Relaxed structures: Fm-3m Pt(110) on Pnma SrIn2O4(001)

6 cells of Pt(110) on 2 of SrIn2O4(001), with [1-1-1] along [010]; the film is strained by +2.0% and −3.9% in the plane and +1.8% along its normal. The learned potential PET-MAD placed the film on the substrate, for up to three pairs of terminations. DFT then relaxed up to 6 Å on each side of the interface, with the rest of the substrate held and the rest of the film rigid, and the same atoms of each slab alone.

The interface (In32O64Pt54Sr16), relaxed in r2SCAN+rVV10:
166
Lattice="6.5497 0 0 0 9.8291 0 0 0 48" pbc="T T F"
O 0.82 9.706 6.614
O 4.095 9.706 6.614
O 2.455 2.833 7.219
O 5.73 2.833 7.219
Sr 0.819 7.48 7.356
Sr 4.093 7.48 7.356
In 2.457 0.716 7.595
In 5.732 0.716 7.595
In 0.818 3.998 7.722
In 4.092 3.998 7.722
O 2.455 5.585 7.812
O 5.729 5.585 7.812
O 2.455 8.479 8.825
O 5.73 8.479 8.825
O 0.819 1.156 9.207
O 4.094 1.156 9.207
O 0.818 4.183 9.822
O 4.093 4.183 9.822
In 2.455 5.619 10.194
In 5.73 5.619 10.194
In 0.819 9.052 10.192
In 4.094 9.052 10.192
Sr 2.456 2.369 10.664
Sr 5.731 2.369 10.664
O 0.818 6.917 10.839
O 4.093 6.917 10.839
O 2.456 9.587 11.478
O 5.731 9.587 11.478
O 2.456 4.694 12.187
O 5.731 4.694 12.187
O 0.819 2.033 12.765
O 4.093 2.033 12.765
Sr 2.456 7.315 12.934
Sr 5.731 7.315 12.934
In 2.456 0.687 13.41
In 5.731 0.687 13.41
In 0.819 4.116 13.466
In 4.093 4.116 13.466
O 0.819 9.035 13.83
O 4.093 9.035 13.83
O 0.819 6.108 14.45
O 4.093 6.108 14.45
O 2.456 3.721 14.932
O 5.731 3.721 14.932
O 2.456 0.794 15.552
O 5.731 0.794 15.552
In 2.456 5.713 15.915
In 5.731 5.713 15.915
In 0.819 9.142 15.971
In 4.093 9.142 15.971
Sr 0.819 2.514 16.448
Sr 4.093 2.514 16.448
O 2.456 7.796 16.616
O 5.731 7.796 16.616
O 0.819 5.135 17.194
O 4.093 5.135 17.194
O 0.819 0.22 17.945
O 4.093 0.22 17.945
O 2.456 2.882 18.523
O 5.731 2.882 18.523
Sr 0.819 7.429 18.692
Sr 4.093 7.429 18.692
In 2.456 0.798 19.224
In 5.731 0.798 19.224
In 0.819 4.227 19.168
In 4.093 4.227 19.168
O 2.456 5.708 19.588
O 5.731 5.708 19.588
O 2.456 8.635 20.207
O 5.731 8.635 20.207
O 0.819 1.194 20.689
O 4.093 1.194 20.689
O 0.819 4.121 21.309
O 4.093 4.121 21.309
In 2.456 5.602 21.73
In 5.731 5.602 21.73
In 0.819 9.031 21.673
In 4.093 9.031 21.673
Sr 2.456 2.4 22.206
Sr 5.731 2.4 22.206
O 0.819 6.947 22.374
O 4.093 6.947 22.374
O 2.456 9.609 22.952
O 5.731 9.609 22.952
O 2.466 4.668 23.657
O 5.727 4.693 23.666
O 0.824 2.02 24.289
O 4.089 2.013 24.316
Sr 2.45 7.349 24.416
Sr 5.741 7.361 24.467
In 0.826 4.121 24.904
In 4.095 4.119 24.917
In 2.445 0.668 24.962
In 5.74 0.674 24.952
O 0.836 9.079 25.418
O 4.072 9.06 25.374
O 0.864 6.081 25.871
O 4.059 6.101 25.901
O 5.74 3.734 26.342
O 2.457 3.702 26.378
O 5.722 0.82 27.114
O 2.462 0.738 27.188
In 5.745 5.752 27.303
In 2.486 5.698 27.372
In 4.09 9.058 27.531
O 5.758 7.793 27.724
In 0.783 9.174 27.665
Sr 4.098 2.497 27.79
Sr 0.801 2.636 27.847
O 2.415 7.737 28.113
O 4.179 4.909 28.488
O 0.817 5.045 28.52
Pt 0.424 0.744 30.198
Pt 2.564 7.451 30.226
Pt 4.713 9.094 30.202
Pt 4.697 4.207 30.332
Pt 2.546 2.484 30.422
Pt 0.401 5.748 30.36
Pt 4.778 1.652 31.508
Pt 0.369 8.255 31.529
Pt 2.583 0.065 31.566
Pt 0.349 3.26 31.569
Pt 4.74 6.656 31.551
Pt 2.535 4.939 31.651
Pt 2.555 7.436 32.93
Pt 0.397 0.865 33.025
Pt 4.742 4.136 33.004
Pt 0.358 5.808 33.014
Pt 4.757 9.069 33.025
Pt 2.566 2.502 33.133
Pt 2.574 0.034 34.419
Pt 4.767 1.678 34.415
Pt 0.36 3.357 34.425
Pt 2.56 4.996 34.443
Pt 4.735 6.62 34.407
Pt 0.391 8.249 34.411
Pt 0.382 0.884 35.844
Pt 2.565 2.522 35.844
Pt 4.748 4.16 35.844
Pt 0.382 5.798 35.844
Pt 2.565 7.436 35.844
Pt 4.748 9.075 35.844
Pt 2.565 0.067 37.233
Pt 4.749 1.705 37.233
Pt 0.382 3.343 37.233
Pt 2.565 4.981 37.233
Pt 4.749 6.619 37.233
Pt 0.382 8.258 37.233
Pt 0.383 0.887 38.648
Pt 2.567 2.526 38.648
Pt 4.75 4.164 38.648
Pt 0.383 5.802 38.648
Pt 2.567 7.44 38.648
Pt 4.75 9.078 38.648
Pt 2.567 0.064 40.142
Pt 4.751 1.702 40.142
Pt 0.384 3.34 40.142
Pt 2.567 4.979 40.142
Pt 4.751 6.617 40.142
Pt 0.384 8.255 40.142
Pt 0.385 0.882 41.371
Pt 2.568 2.521 41.371
Pt 4.751 4.159 41.371
Pt 0.385 5.797 41.371
Pt 2.568 7.435 41.371
Pt 4.751 9.073 41.371

The strained slab of Fm-3m Pt(110) alone (Pt54), relaxed in r2SCAN+rVV10:
54
Lattice="6.5497 0 0 0 9.8291 0 0 0 25.6" pbc="T T F"
Pt 0.402 0.918 7.311
Pt 2.586 2.556 7.311
Pt 4.769 4.194 7.309
Pt 0.402 5.833 7.309
Pt 2.585 7.472 7.31
Pt 4.768 9.11 7.311
Pt 2.582 0.091 8.528
Pt 4.765 1.729 8.528
Pt 0.399 3.367 8.526
Pt 2.582 5.005 8.525
Pt 4.765 6.643 8.526
Pt 0.399 8.281 8.527
Pt 0.392 0.892 10.028
Pt 2.575 2.531 10.027
Pt 4.758 4.169 10.026
Pt 0.392 5.807 10.026
Pt 2.575 7.445 10.027
Pt 4.758 9.083 10.027
Pt 2.573 0.067 11.392
Pt 4.756 1.706 11.392
Pt 0.39 3.344 11.392
Pt 2.573 4.982 11.391
Pt 4.756 6.62 11.392
Pt 0.39 8.258 11.392
Pt 0.391 0.886 12.808
Pt 2.574 2.524 12.808
Pt 4.757 4.162 12.808
Pt 0.391 5.801 12.808
Pt 2.574 7.439 12.808
Pt 4.757 9.077 12.808
Pt 2.574 0.069 14.196
Pt 4.757 1.707 14.196
Pt 0.391 3.345 14.196
Pt 2.574 4.984 14.196
Pt 4.757 6.622 14.196
Pt 0.391 8.26 14.196
Pt 0.392 0.89 15.611
Pt 2.575 2.528 15.611
Pt 4.758 4.166 15.611
Pt 0.392 5.804 15.611
Pt 2.575 7.442 15.611
Pt 4.758 9.081 15.611
Pt 2.576 0.066 17.105
Pt 4.759 1.705 17.105
Pt 0.393 3.343 17.105
Pt 2.576 4.981 17.105
Pt 4.759 6.619 17.105
Pt 0.393 8.257 17.105
Pt 0.393 0.885 18.334
Pt 2.576 2.523 18.334
Pt 4.76 4.161 18.334
Pt 0.393 5.799 18.334
Pt 2.576 7.437 18.334
Pt 4.76 9.076 18.334
